Relaxed surfaces of TeGa3Y15S11 (P1)

Miller indices refer to the conventional cell with roughly a = 6.9 Å, b = 10.6 Å, c = 10.6 Å, alpha = 73.4°, beta = 109.1°, gamma = 109.1°. A slab's termination, or an adsorbate's site, needn't be the most stable one. Unless it was free, the lattice is the bulk crystal's, which may come from another functional.

A (122) slab (12 Ga, 44 S, 4 Te and 60 Y atoms), relaxed in r2SCAN with the first 60 atoms held:
120
Lattice="12.6647 0 0 6.3145 18.9905 0 0 0 24.1013" pbc="T T F"
Y 0.023 0.033 10.484
Y 11.433 3.824 10.633
Y 2.522 5.097 10.63
Ga 12.68 6.349 10.595
S 3.772 7.582 10.633
Y 10.156 7.626 10.648
Ga 7.631 8.905 10.649
Y 13.934 8.885 10.64
S 15.249 11.394 10.646
Te 6.33 12.692 10.631
Y 12.676 12.689 10.641
S 10.129 13.981 10.626
S 17.7 16.459 10.636
S 8.903 17.795 10.645
Ga 6.354 0.024 10.701
Y 3.837 1.277 10.657
S 10.179 1.294 10.692
S 1.305 2.547 10.65
Y 7.625 2.571 10.668
S 5.035 3.827 10.661
S 8.914 5.069 10.667
Y 5.05 9.987 10.654
S 11.465 10.126 10.655
Y 9.036 11.346 10.669
Y 16.292 14.002 10.652
S 13.913 15.263 10.657
Y 7.695 15.356 10.673
Y 11.43 16.496 10.668
Y 15.184 17.765 10.666
Y 6.365 6.334 10.784
Y 12.687 6.368 13.317
Ga 12.679 12.684 13.428
Te 0.015 0.037 13.465
Y 6.361 0.033 13.475
S 3.814 1.326 13.46
Y 9.977 1.346 13.486
S 7.598 2.607 13.49
Y 1.38 2.7 13.507
Y 5.114 3.84 13.502
S 11.385 3.804 13.47
S 2.588 5.139 13.479
Y 8.869 5.11 13.499
Ga 6.354 6.359 13.535
Y 3.837 7.612 13.491
S 10.178 7.629 13.526
Y 7.625 8.906 13.502
S 13.969 8.882 13.484
S 5.034 10.162 13.495
Y 11.432 10.159 13.467
S 8.913 11.404 13.501
Y 15.186 11.432 13.464
S 16.436 13.917 13.467
Y 10.155 13.962 13.482
Ga 7.631 15.24 13.483
Y 13.933 15.22 13.474
Y 17.714 16.322 13.488
S 11.464 16.461 13.488
Y 9.035 17.681 13.503
S 15.249 17.729 13.48
Y 6.364 12.669 13.618
Te 6.318 6.361 7.293
Ga 0.029 0.013 7.603
Ga 12.675 12.691 7.641
Ga 7.644 2.575 7.653
S 2.554 5.096 7.746
S 10.182 7.652 7.707
S 5.049 10.186 7.734
S 8.865 11.476 7.735
S 3.78 1.262 7.799
S 11.478 3.83 7.773
S 13.943 8.894 7.75
Y 6.334 12.702 7.786
S 16.501 13.953 7.775
S 7.603 15.183 7.756
S 11.378 16.488 7.781
S 15.205 17.692 7.806
Y 6.363 0.005 7.941
Y 10.153 1.282 7.948
Y 12.684 6.348 7.909
Y 7.69 8.998 7.939
Y 1.282 2.547 7.965
Y 5.061 3.664 7.985
Y 9.021 5.043 7.991
Y 3.686 7.671 8.01
Y 11.432 10.17 7.988
Y 15.18 11.443 7.988
Y 10.168 13.962 7.967
Y 13.92 15.216 7.996
Y 17.729 16.493 7.968
Y 8.854 17.756 7.972
Y 11.38 3.679 16.137
Y 10.009 7.68 16.137
Y 13.997 9.037 16.097
Y 12.682 12.703 16.145
Y 15.184 17.75 16.148
Y 3.839 1.292 16.197
Y 7.612 2.552 16.161
Y 2.704 5.039 16.152
Y 6.358 6.365 16.213
Y 5.104 10.178 16.174
Y 8.872 11.463 16.175
Y 16.49 13.929 16.15
Y 7.633 15.223 16.237
Y 11.421 16.465 16.15
S 10.132 1.254 16.327
S 11.405 10.147 16.349
Y 0.056 0.026 16.378
S 5.148 3.844 16.383
S 8.895 5.107 16.386
S 3.798 7.684 16.37
S 7.615 8.904 16.404
S 15.205 11.43 16.368
S 10.204 13.938 16.411
S 13.964 15.196 16.351
S 17.697 16.502 16.375
S 8.885 17.736 16.378
Ga 6.367 0.015 16.454
Ga 1.298 2.572 16.461
Ga 6.337 12.668 16.589
Te 12.679 6.402 16.799

A (122) slab (12 Ga, 44 S, 4 Te and 60 Y atoms), relaxed in r2SCAN with the first 30 atoms held:
120
Lattice="12.6647 0 0 6.3145 18.9905 0 0 0 26.5237" pbc="T T F"
Y 0.023 0.033 13.206
Ga 12.68 6.349 13.317
S 10.129 13.981 13.349
Ga 6.354 0.024 13.424
Y 3.837 1.277 13.38
S 10.179 1.294 13.415
S 1.305 2.547 13.373
Y 7.625 2.571 13.391
S 5.035 3.827 13.384
Y 11.433 3.824 13.356
Y 2.522 5.097 13.353
S 8.914 5.069 13.39
S 3.772 7.582 13.355
Y 10.156 7.626 13.371
Ga 7.631 8.905 13.372
Y 13.934 8.885 13.363
Y 5.05 9.987 13.377
S 11.465 10.126 13.377
Y 9.036 11.346 13.392
S 15.249 11.394 13.369
Te 6.33 12.692 13.354
Y 12.676 12.689 13.364
Y 16.292 14.002 13.375
S 13.913 15.263 13.379
Y 7.695 15.356 13.396
Y 11.43 16.496 13.391
S 17.7 16.459 13.359
S 8.903 17.795 13.368
Y 15.184 17.765 13.388
Y 6.365 6.334 13.507
Te 6.333 0.039 7.215
Ga 6.34 12.679 7.504
Ga 13.961 15.234 7.549
S 10.181 1.313 7.629
Ga 12.691 6.358 7.567
S 1.296 2.547 7.692
S 11.368 10.156 7.712
S 15.22 11.365 7.731
S 10.102 13.95 7.721
S 17.789 16.488 7.702
S 8.856 17.713 7.675
Y 0.012 0.005 7.822
Y 7.643 2.757 7.849
S 4.927 3.652 7.756
S 9.038 5.058 7.752
S 3.691 7.719 7.809
S 7.704 9.015 7.774
Y 12.678 12.667 7.838
Y 16.468 13.937 7.83
Y 11.474 3.821 7.897
Y 2.598 5.182 7.884
Y 10.119 7.586 7.865
Y 13.9 8.911 7.904
Y 5.117 10.099 7.873
Y 8.878 11.456 7.901
Y 7.589 15.208 7.898
Y 11.382 16.337 7.893
Y 15.339 17.698 7.909
Y 3.663 1.279 7.955
Y 6.323 12.699 10.342
Te 6.323 6.343 10.355
Ga 0.022 0.018 10.502
Y 12.684 6.354 10.488
S 10.145 7.641 10.544
Y 13.945 15.22 10.538
S 3.795 1.234 10.597
Y 10.159 1.282 10.561
Y 1.277 2.548 10.594
Ga 7.637 2.542 10.563
Y 5.06 3.675 10.567
S 11.47 3.801 10.58
Y 9.01 5.017 10.586
S 2.574 5.054 10.559
Y 3.663 7.656 10.594
S 13.919 8.926 10.584
Y 7.681 8.976 10.564
S 5.046 10.139 10.561
Y 11.425 10.17 10.604
Y 15.185 11.441 10.578
S 8.889 11.462 10.592
Ga 12.669 12.685 10.585
Y 10.166 13.947 10.591
S 16.491 13.956 10.58
S 7.625 15.2 10.6
S 11.358 16.5 10.578
Y 17.739 16.484 10.58
Y 8.845 17.739 10.58
S 15.219 17.724 10.593
Y 12.684 18.978 10.565
Y 10.008 1.347 16.028
Y 1.338 2.709 15.985
Y 12.687 6.361 16.031
Y 3.823 7.589 16.042
Y 17.695 16.344 16.033
Y 9.012 17.702 16.035
Y 6.354 0.041 16.097
Y 5.099 3.844 16.068
Y 8.878 5.121 16.067
Y 7.632 8.891 16.134
Y 11.419 10.106 16.052
Y 15.214 11.391 16.089
Y 10.143 13.966 16.087
Y 13.926 15.232 16.118
S 11.404 3.814 16.243
S 13.968 8.851 16.225
S 16.461 13.914 16.174
S 3.802 1.353 16.264
S 7.615 2.577 16.291
S 2.544 5.098 16.261
S 10.206 7.606 16.303
S 5.052 10.163 16.262
S 8.892 11.4 16.261
Y 6.377 12.686 16.272
Ga 12.658 12.656 16.342
S 11.45 16.513 16.252
S 15.211 17.776 16.265
Ga 7.608 15.229 16.367
Ga 6.342 6.336 16.474
Te 12.678 0.076 16.681
Y 13.356 13.009 18.896

A (-231) slab (12 Ga, 44 S, 4 Te and 60 Y atoms), relaxed in r2SCAN with the first 60 atoms held:
120
Lattice="14.4422 0 0 3.3215 16.6746 0 0 0 24.115" pbc="T T F"
Y 3.29 2.241 10.48
Y 8.891 1.108 10.645
S 6.067 1.678 10.637
Ga 9.433 3.842 10.636
Y 6.692 4.427 10.636
S 3.938 5.009 10.623
Y 9.97 6.511 10.649
Y 13.512 8.864 10.606
Te 10.563 9.433 10.642
Y 7.607 10.063 10.647
S 4.94 10.582 10.641
Y 2.227 11.11 10.635
S 13.901 11.656 10.588
Y 11.109 12.369 10.629
S 8.296 12.813 10.637
Y 5.534 13.331 10.649
S 17.194 13.905 10.641
Y 14.418 14.468 10.636
Ga 11.67 15.063 10.641
Y 8.909 15.579 10.647
S 6.124 16.106 10.603
S 11.689 0.533 10.663
Ga 14.993 2.785 10.666
Y 12.218 3.339 10.65
Y 1.117 5.581 10.657
S 12.764 6.165 10.655
S 7.212 7.228 10.697
Y 4.431 7.808 10.664
S 1.71 8.34 10.67
Y 14.436 0.032 10.805
Y 13.84 11.697 13.31
Y 6.298 1.645 13.436
S 6.687 4.437 13.418
S 13.352 8.887 13.433
S 14.44 0.008 13.527
Y 11.659 0.589 13.494
S 8.939 1.121 13.5
Te 3.349 2.213 13.472
Y 14.836 2.844 13.477
S 12.168 3.363 13.471
Y 9.455 3.891 13.465
Y 3.895 5.15 13.459
S 15.524 5.594 13.467
Y 12.762 6.112 13.479
S 9.98 6.686 13.471
Y 7.204 7.249 13.466
Ga 4.456 7.844 13.471
Y 1.695 8.36 13.477
S 7.796 9.988 13.493
Y 4.999 10.563 13.475
S 16.617 11.134 13.467
Ga 11.1 12.24 13.496
Y 8.325 12.795 13.48
Ga 5.541 13.297 13.466
Y 2.8 13.882 13.466
S 14.488 14.464 13.453
Y 11.666 15.037 13.487
S 8.871 15.62 13.485
Y 6.077 15.967 13.479
Y 10.543 9.487 13.635
Te 17.742 16.67 7.179
Ga 15.558 5.612 7.594
Ga 16.637 11.098 7.638
S 8.86 1.126 7.664
S 3.448 2.183 7.702
S 12.159 3.334 7.738
S 6.651 4.427 7.717
S 9.998 6.655 7.749
Y 10.504 9.463 7.732
Ga 7.766 10.013 7.66
S 11.121 12.251 7.714
S 8.893 15.596 7.729
S 13.277 8.906 7.798
S 5.579 13.402 7.824
S 14.424 14.504 7.778
Y 14.994 2.909 7.886
Y 9.439 3.901 7.929
Y 3.885 5.035 7.944
S 4.481 7.75 7.851
Y 1.692 8.333 7.938
Y 4.987 10.563 7.93
Y 11.668 15.015 7.939
Y 11.508 0.617 8.033
Y 6.172 1.683 8.023
Y 12.782 6.119 7.975
Y 7.212 7.227 8.022
Y 13.886 11.684 7.952
Y 8.326 12.78 7.979
Y 17.185 13.784 7.972
Y 6.22 16.093 7.98
Y 6.623 4.481 16.105
Y 13.305 8.815 16.122
Y 7.737 10.031 16.118
Y 2.387 11.095 16.099
Y 14.45 14.575 16.127
Y 8.861 15.547 16.088
Y 0.006 0.003 16.163
Y 8.921 1.139 16.163
Y 12.21 3.346 16.189
Y 1.12 5.574 16.202
Y 10.004 6.658 16.151
Y 4.441 7.809 16.222
Y 10.979 12.275 16.208
Y 5.533 13.347 16.174
S 6.134 1.621 16.285
S 0.564 2.755 16.311
S 9.369 3.92 16.301
S 7.275 7.269 16.336
S 16.094 8.408 16.304
S 2.778 13.875 16.327
Y 3.31 2.264 16.382
Ga 12.759 6.115 16.449
S 10.461 9.464 16.421
S 8.289 12.802 16.437
S 11.588 15.052 16.356
S 6.136 16.113 16.424
Ga 11.677 0.582 16.487
Ga 3.898 5.004 16.549
S 5.039 10.579 16.455
Te 13.929 11.687 16.979

A (11-3) slab (12 Ga, 44 S, 4 Te and 60 Y atoms), relaxed in r2SCAN with the first 60 atoms held:
120
Lattice="14.4247 0 0 3.3008 16.6787 0 0 0 24.1578" pbc="T T F"
Y 13.847 11.69 10.483
S 8.868 1.151 10.636
Y 6.087 1.648 10.643
S 12.202 3.326 10.61
S 1.099 5.554 10.636
Y 7.358 7.194 10.609
Y 15.918 8.389 10.641
S 13.244 8.896 10.649
Y 10.53 9.452 10.636
Y 5.012 10.687 10.634
Ga 16.599 11.118 10.649
Y 8.281 12.804 10.641
S 14.406 14.466 10.621
S 8.85 15.566 10.598
S 14.396 0.007 10.702
Y 11.645 0.567 10.682
Ga 3.319 2.163 10.656
Y 0.553 2.763 10.667
S 6.683 4.422 10.68
Y 3.834 4.837 10.661
Y 12.75 6.09 10.687
S 10.023 6.639 10.679
Te 4.419 7.76 10.672
S 7.769 10.009 10.704
S 11.048 12.207 10.682
Ga 5.535 13.388 10.658
Y 17.162 13.915 10.658
Y 11.615 15.005 10.652
Y 6.069 16.11 10.659
Y 9.459 3.882 10.842
Y 8.846 15.58 13.316
S 0.548 2.777 13.431
S 7.201 7.216 13.443
Y 2.357 11.084 13.442
Y 14.404 0.015 13.474
Ga 11.658 0.599 13.49
Y 8.86 1.126 13.491
S 6.104 1.677 13.454
Y 3.313 2.216 13.485
Y 12.192 3.32 13.491
S 9.395 3.896 13.534
Y 6.644 4.457 13.515
S 3.867 5.04 13.469
Y 15.511 5.537 13.476
Ga 12.742 6.053 13.489
Y 9.977 6.653 13.5
S 1.682 8.311 13.513
Y 13.257 8.726 13.493
S 10.523 9.444 13.469
Y 7.749 9.979 13.519
S 5.022 10.528 13.511
Te 13.843 11.649 13.505
Y 10.917 12.279 13.473
S 8.243 12.785 13.482
Y 5.529 13.342 13.469
S 2.768 13.899 13.537
Y 14.436 14.576 13.467
Ga 11.598 15.007 13.482
S 6.047 16.096 13.514
Y 4.458 7.771 13.675
Te 9.466 3.835 7.303
S 0.579 2.753 7.744
S 3.815 4.99 7.733
Ga 7.216 7.241 7.676
Y 4.481 7.794 7.748
Ga 10.508 9.462 7.665
S 4.927 10.6 7.692
S 13.877 11.662 7.695
S 17.173 13.959 7.72
Ga 11.608 14.968 7.659
S 6.047 16.134 7.685
S 11.743 0.544 7.824
S 6.087 1.676 7.781
S 12.854 6.052 7.819
S 16.053 8.279 7.75
S 8.258 12.819 7.775
Y 16.605 11.132 7.948
Y 11.046 12.214 7.931
Y 8.848 0.965 7.968
Y 3.344 2.201 7.955
Y 12.355 3.283 8.008
Y 6.529 4.491 7.987
Y 1.128 5.52 8.031
Y 10.084 6.717 7.984
Y 13.274 8.904 7.97
Y 7.696 10.087 7.977
Y 5.519 13.363 7.951
Y 14.389 14.442 7.96
Y 8.825 15.56 7.964
Y 3.341 16.672 8.08
Y 0.552 2.796 16.111
Y 16.068 8.342 16.129
Y 10.517 9.401 16.146
Y 2.76 13.89 16.139
Y 11.661 0.573 16.195
Y 6.175 1.704 16.162
Y 9.424 3.899 16.181
Y 3.816 5.071 16.177
Y 12.73 6.107 16.193
Y 7.206 7.205 16.208
Y 4.982 10.545 16.171
Y 8.267 12.641 16.157
Y 11.757 14.98 16.188
Y 5.954 16.183 16.182
Y 13.849 11.645 16.349
S 5.459 13.346 16.327
S 8.934 1.099 16.405
Ga 3.306 2.252 16.44
S 12.205 3.329 16.435
S 15.49 5.612 16.358
S 10.002 6.654 16.367
S 4.347 7.822 16.439
S 13.333 8.898 16.436
S 16.612 11.123 16.397
S 11.128 12.177 16.376
S 17.676 16.642 16.377
Ga 6.638 4.462 16.473
Ga 7.75 9.955 16.495
S 14.464 14.402 16.466
Te 8.842 15.507 16.912

A (1-10) slab (6 Ga, 22 S, 2 Te and 30 Y atoms), relaxed in r2SCAN with the first 23 atoms held:
60
Lattice="10.591 0 0 0.7538 10.5738 0 0 0 27.1727" pbc="T T F"
Y 3.805 2.015 11.284
S 2.3 4.431 11.496
Y 0.634 6.698 11.616
S 9.822 9.16 11.922
Y 7.579 0.998 12.103
S 6.087 3.326 12.303
Y 4.662 5.608 12.435
Te 3.031 8.118 12.676
Y 0.693 0.107 12.91
S 9.822 2.391 13.095
Y 8.335 4.714 13.281
S 6.835 7.098 13.437
Y 5.408 9.584 13.736
S 3.039 1.349 13.905
Y 1.508 3.698 14.106
S 10.597 6.1 14.307
Y 9.091 8.491 14.508
Ga 6.87 0.305 14.729
Y 5.339 2.652 14.924
S 3.813 5.036 15.075
Y 2.255 7.424 15.482
S 0.764 9.788 15.533
Y 9.092 1.631 15.726
Y 2.23 1.692 7.718
S 0.826 3.972 7.802
Y 10 6.269 8.215
S 8.454 8.599 8.228
Ga 4.664 2.749 8.356
Y 6.181 0.336 8.621
Y 3.065 5.074 9.005
S 1.592 7.522 9.014
Y 10.566 9.861 9.44
S 8.324 1.638 9.485
Y 6.748 3.992 9.777
S 5.281 6.468 9.848
Y 3.834 8.904 9.934
Ga 1.518 0.673 10.182
Y 10.572 3.043 10.433
Ga 9.019 5.401 10.581
Y 7.547 7.784 10.807
S 6.103 10.179 11.075
S 7.554 4.088 15.909
Y 6.094 6.48 16.113
Ga 4.535 8.786 16.425
Y 2.31 0.617 16.595
Ga 0.783 2.991 16.769
Y 9.801 5.33 17.072
S 8.362 7.743 17.136
Y 6.841 10.178 17.259
S 4.575 2.013 17.579
Y 3.069 4.359 17.573
S 1.397 6.713 18.035
Y 10.553 9.14 17.951
S 8.245 0.812 18.44
Y 6.915 3.248 18.359
Y 3.495 8.111 18.84
Y 10.426 2.13 19.177
Te 5.299 5.697 19.205
S 2.05 10.359 19.241
S 9.04 4.34 19.527

A (122) slab (9 Ga, 33 S, 3 Te and 45 Y atoms), relaxed in RPBE with the first 30 atoms held:
90
Lattice="12.7886 0 0 6.3805 19.1633 0 0 0 21.3192" pbc="T T F"
Y 0.027 0.036 10.512
Ga 12.811 6.407 10.619
Ga 6.423 0.029 10.725
Y 3.872 1.291 10.687
S 10.283 1.303 10.723
S 1.322 2.571 10.677
Y 7.713 2.604 10.704
S 5.088 3.859 10.688
Y 11.546 3.853 10.662
Y 2.559 5.14 10.658
S 9.009 5.118 10.694
S 3.813 7.649 10.659
Y 10.262 7.699 10.675
Ga 7.709 8.985 10.68
Y 14.08 8.974 10.667
Y 5.093 10.075 10.68
S 11.586 10.218 10.682
Y 9.143 11.452 10.7
S 15.406 11.501 10.674
Te 6.401 12.806 10.658
Y 12.807 12.803 10.666
S 10.236 14.109 10.652
Y 16.453 14.133 10.68
S 14.055 15.403 10.686
Y 7.786 15.5 10.695
Y 11.549 16.641 10.694
S 17.882 16.606 10.664
Y 15.348 17.922 10.692
S 9.001 17.959 10.674
Y 6.43 6.38 10.807
Te 6.39 6.404 7.332
Ga 0.034 0.008 7.561
Ga 7.715 2.602 7.649
Ga 12.807 12.805 7.624
S 11.597 3.867 7.747
S 2.579 5.148 7.726
S 10.291 7.725 7.688
S 14.082 8.975 7.73
S 5.108 10.276 7.716
S 8.954 11.586 7.71
S 16.663 14.074 7.734
S 3.822 1.264 7.779
Y 6.391 12.822 7.805
S 7.677 15.325 7.778
S 11.496 16.63 7.763
S 15.358 17.865 7.781
Y 12.817 6.406 7.905
Y 7.783 9.088 7.937
Y 12.788 19.144 7.939
Y 10.265 1.283 7.971
Y 1.299 2.583 8.001
Y 5.067 3.687 8.004
Y 9.155 5.099 8.018
Y 3.712 7.746 8.026
Y 11.551 10.252 8.005
Y 15.348 11.55 7.995
Y 10.266 14.097 7.979
Y 14.087 15.367 8.022
Y 17.884 16.626 7.994
Y 8.967 17.913 7.998
Y 10.116 1.361 13.344
Y 1.366 2.741 13.304
Y 3.846 7.679 13.339
Y 11.538 10.21 13.345
Y 14.092 15.361 13.344
Y 17.839 16.463 13.346
Y 9.158 17.875 13.342
Y 6.423 0.027 13.433
Y 5.138 3.873 13.376
Y 8.992 5.178 13.373
Y 12.812 6.43 13.369
Y 15.352 11.503 13.356
Y 10.263 14.08 13.411
Y 7.728 8.985 13.471
S 3.862 1.369 13.631
S 7.7 2.606 13.605
S 11.532 3.851 13.598
S 2.57 5.153 13.607
S 10.308 7.676 13.648
S 14.103 8.942 13.595
S 5.091 10.251 13.622
S 8.981 11.507 13.614
Y 6.423 12.781 13.567
S 16.607 14.022 13.572
S 11.592 16.648 13.627
S 15.368 17.937 13.628
Ga 12.814 12.789 13.683
Ga 7.69 15.374 13.717
Ga 6.413 6.395 13.823
Te 0.031 0.052 13.941

A (122) slab (9 Ga, 33 S, 3 Te and 45 Y atoms), relaxed in RPBE with the first 59 atoms held:
90
Lattice="12.7886 0 0 6.3805 19.1633 0 0 0 21.3192" pbc="T T F"
Te 6.39 6.404 6.082
Ga 0.034 0.008 6.311
Ga 7.715 2.602 6.399
S 10.291 7.725 6.438
Ga 12.807 12.805 6.374
S 3.822 1.264 6.529
S 11.597 3.867 6.497
S 2.579 5.148 6.476
S 14.082 8.975 6.48
S 5.108 10.276 6.466
S 8.954 11.586 6.46
S 16.663 14.074 6.484
S 7.677 15.325 6.528
S 11.496 16.63 6.513
S 15.358 17.865 6.531
Y 6.391 12.822 6.555
Y 10.265 1.283 6.721
Y 12.817 6.406 6.655
Y 7.783 9.088 6.687
Y 15.348 11.55 6.745
Y 10.266 14.097 6.729
Y 17.884 16.626 6.744
Y 8.967 17.913 6.748
Y 12.788 19.144 6.689
Y 1.299 2.583 6.751
Y 5.067 3.687 6.754
Y 9.155 5.099 6.768
Y 3.712 7.746 6.776
Y 11.551 10.252 6.755
Y 14.087 15.367 6.772
Y 0.027 0.036 9.262
Y 3.872 1.291 9.437
S 1.322 2.571 9.427
S 5.088 3.859 9.438
Y 11.546 3.853 9.412
Y 2.559 5.14 9.408
S 9.009 5.118 9.444
Ga 12.811 6.407 9.369
S 3.813 7.649 9.409
Y 10.262 7.699 9.425
Ga 7.709 8.985 9.43
Y 14.08 8.974 9.417
Y 5.093 10.075 9.43
S 11.586 10.218 9.432
S 15.406 11.501 9.424
Te 6.401 12.806 9.408
Y 12.807 12.803 9.416
S 10.236 14.109 9.402
Y 16.453 14.133 9.43
S 14.055 15.403 9.436
Y 7.786 15.5 9.445
Y 11.549 16.641 9.444
S 17.882 16.606 9.414
Y 15.348 17.922 9.442
S 9.001 17.959 9.424
Ga 6.423 0.029 9.475
S 10.283 1.303 9.473
Y 7.713 2.604 9.454
Y 9.143 11.452 9.45
Y 6.436 6.398 9.461
Y 10.116 1.364 12.094
Y 1.366 2.742 12.055
Y 5.139 3.878 12.115
Y 8.992 5.181 12.114
Y 12.811 6.431 12.119
Y 3.845 7.683 12.082
Y 11.538 10.21 12.095
Y 15.351 11.504 12.106
Y 14.092 15.362 12.094
Y 17.838 16.466 12.096
Y 9.157 17.875 12.092
Y 6.423 0.029 12.183
Y 7.729 8.99 12.218
Y 10.263 14.081 12.161
S 11.531 3.854 12.349
S 14.102 8.943 12.345
Y 6.423 12.782 12.318
S 16.607 14.023 12.322
S 3.862 1.371 12.381
S 7.699 2.611 12.354
S 2.572 5.156 12.355
S 10.306 7.678 12.397
S 5.092 10.251 12.37
S 8.981 11.508 12.365
Ga 12.814 12.79 12.433
S 11.592 16.649 12.377
S 15.368 17.939 12.378
Ga 6.414 6.401 12.521
Ga 7.69 15.375 12.468
Te 0.031 0.053 12.691

A (122) slab (9 Ga, 33 S, 3 Te and 45 Y atoms), relaxed in RPBE with the first 59 atoms held:
90
Lattice="12.7886 0 0 6.3805 19.1633 0 0 0 21.3192" pbc="T T F"
Te 0.031 0.052 6.128
Ga 6.413 6.395 6.246
S 3.862 1.369 6.438
S 10.308 7.676 6.421
S 5.091 10.251 6.447
Ga 12.814 12.789 6.386
Ga 7.69 15.374 6.352
S 11.592 16.648 6.442
S 15.368 17.937 6.441
S 7.7 2.606 6.464
S 11.532 3.851 6.471
S 2.57 5.153 6.462
S 14.103 8.942 6.474
S 8.981 11.507 6.455
Y 6.423 12.781 6.502
S 16.607 14.022 6.497
Y 6.423 0.027 6.637
Y 7.728 8.985 6.599
Y 10.116 1.361 6.725
Y 5.138 3.873 6.693
Y 8.992 5.178 6.696
Y 12.812 6.43 6.701
Y 3.846 7.679 6.73
Y 11.538 10.21 6.724
Y 15.352 11.503 6.713
Y 10.263 14.08 6.658
Y 14.092 15.361 6.725
Y 17.839 16.463 6.723
Y 9.158 17.875 6.727
Y 1.366 2.741 6.765
Ga 6.423 0.029 9.344
S 10.283 1.303 9.346
Y 6.43 6.38 9.262
Y 3.872 1.291 9.382
S 1.322 2.571 9.392
Y 7.713 2.604 9.365
S 5.088 3.859 9.381
Y 11.546 3.853 9.407
Y 2.559 5.14 9.411
S 9.009 5.118 9.375
S 3.813 7.649 9.41
Y 10.262 7.699 9.394
Ga 7.709 8.985 9.39
Y 14.08 8.974 9.402
Y 5.093 10.075 9.389
S 11.586 10.218 9.387
Y 9.143 11.452 9.369
S 15.406 11.501 9.395
Te 6.401 12.806 9.411
Y 12.807 12.803 9.403
S 10.236 14.109 9.417
Y 16.453 14.133 9.389
S 14.055 15.403 9.384
Y 7.786 15.5 9.374
Y 11.549 16.641 9.375
S 17.882 16.606 9.405
Y 15.348 17.922 9.377
S 9.001 17.959 9.395
Ga 12.811 6.407 9.45
Y 0.018 0.022 9.432
Y 3.713 7.746 12.043
Y 14.088 15.365 12.047
Y 10.264 1.281 12.088
Y 1.298 2.582 12.056
Y 5.067 3.687 12.065
Y 9.154 5.098 12.051
Y 7.783 9.088 12.133
Y 11.551 10.251 12.064
Y 15.348 11.548 12.074
Y 10.266 14.097 12.09
Y 17.883 16.622 12.066
Y 8.967 17.912 12.061
Y 12.788 19.143 12.13
Y 12.817 6.404 12.164
S 3.818 1.263 12.286
S 11.596 3.862 12.318
S 2.579 5.145 12.344
S 14.082 8.973 12.339
Y 6.39 12.821 12.265
S 16.662 14.072 12.336
S 7.675 15.328 12.288
S 11.496 16.63 12.307
S 15.36 17.865 12.286
Ga 0.032 0.007 12.43
Ga 7.715 2.6 12.423
S 10.293 7.722 12.383
S 5.108 10.275 12.355
S 8.954 11.586 12.36
Ga 12.807 12.804 12.445
Te 6.39 6.403 12.739

A (122) slab with N added as an adsorbate (9 Ga, 1 N, 33 S, 3 Te and 45 Y atoms), relaxed in RPBE with the first 59 atoms held:
91
Lattice="12.7886 0 0 6.3805 19.1633 0 0 0 21.3192" pbc="T T F"
Te 6.39 6.404 6.082
Ga 0.034 0.008 6.311
Ga 7.715 2.602 6.399
S 10.291 7.725 6.438
Ga 12.807 12.805 6.374
S 3.822 1.264 6.529
S 11.597 3.867 6.497
S 2.579 5.148 6.476
S 14.082 8.975 6.48
S 5.108 10.276 6.466
S 8.954 11.586 6.46
S 16.663 14.074 6.484
S 7.677 15.325 6.528
S 11.496 16.63 6.513
S 15.358 17.865 6.531
Y 6.391 12.822 6.555
Y 10.265 1.283 6.721
Y 12.817 6.406 6.655
Y 7.783 9.088 6.687
Y 15.348 11.55 6.745
Y 10.266 14.097 6.729
Y 17.884 16.626 6.744
Y 8.967 17.913 6.748
Y 12.788 19.144 6.689
Y 1.299 2.583 6.751
Y 5.067 3.687 6.754
Y 9.155 5.099 6.768
Y 3.712 7.746 6.776
Y 11.551 10.252 6.755
Y 14.087 15.367 6.772
Y 0.027 0.036 9.262
Y 3.872 1.291 9.437
S 1.322 2.571 9.427
S 5.088 3.859 9.438
Y 11.546 3.853 9.412
Y 2.559 5.14 9.408
S 9.009 5.118 9.444
Ga 12.811 6.407 9.369
S 3.813 7.649 9.409
Y 10.262 7.699 9.425
Ga 7.709 8.985 9.43
Y 14.08 8.974 9.417
Y 5.093 10.075 9.43
S 11.586 10.218 9.432
S 15.406 11.501 9.424
Te 6.401 12.806 9.408
Y 12.807 12.803 9.416
S 10.236 14.109 9.402
Y 16.453 14.133 9.43
S 14.055 15.403 9.436
Y 7.786 15.5 9.445
Y 11.549 16.641 9.444
S 17.882 16.606 9.414
Y 15.348 17.922 9.442
S 9.001 17.959 9.424
Ga 6.423 0.029 9.475
S 10.283 1.303 9.473
Y 7.713 2.604 9.454
Y 9.143 11.452 9.45
Y 6.44 6.396 9.456
Y 10.13 1.361 12.097
Y 1.374 2.742 12.059
Y 5.152 3.898 12.115
Y 9.001 5.186 12.115
Y 12.809 6.425 12.119
Y 3.85 7.687 12.087
Y 11.533 10.205 12.097
Y 15.328 11.453 12.095
Y 10.341 14.045 12.148
Y 14.045 15.364 12.089
Y 9.26 18.002 12.066
Y 6.453 0.036 12.183
Y 7.721 9.022 12.221
S 16.435 13.974 12.185
S 11.536 3.852 12.349
S 2.579 5.164 12.349
Y 17.909 16.337 12.293
S 3.892 1.425 12.392
S 7.714 2.619 12.354
S 10.3 7.681 12.397
S 14.093 8.925 12.353
S 5.084 10.262 12.351
S 8.986 11.537 12.357
Ga 12.827 12.762 12.43
S 11.61 16.663 12.374
S 15.368 17.932 12.376
Ga 6.426 6.425 12.506
Y 6.384 13.002 12.469
Ga 7.913 15.538 12.558
Te 0.052 0.048 12.675
N 6.288 14.909 13.404
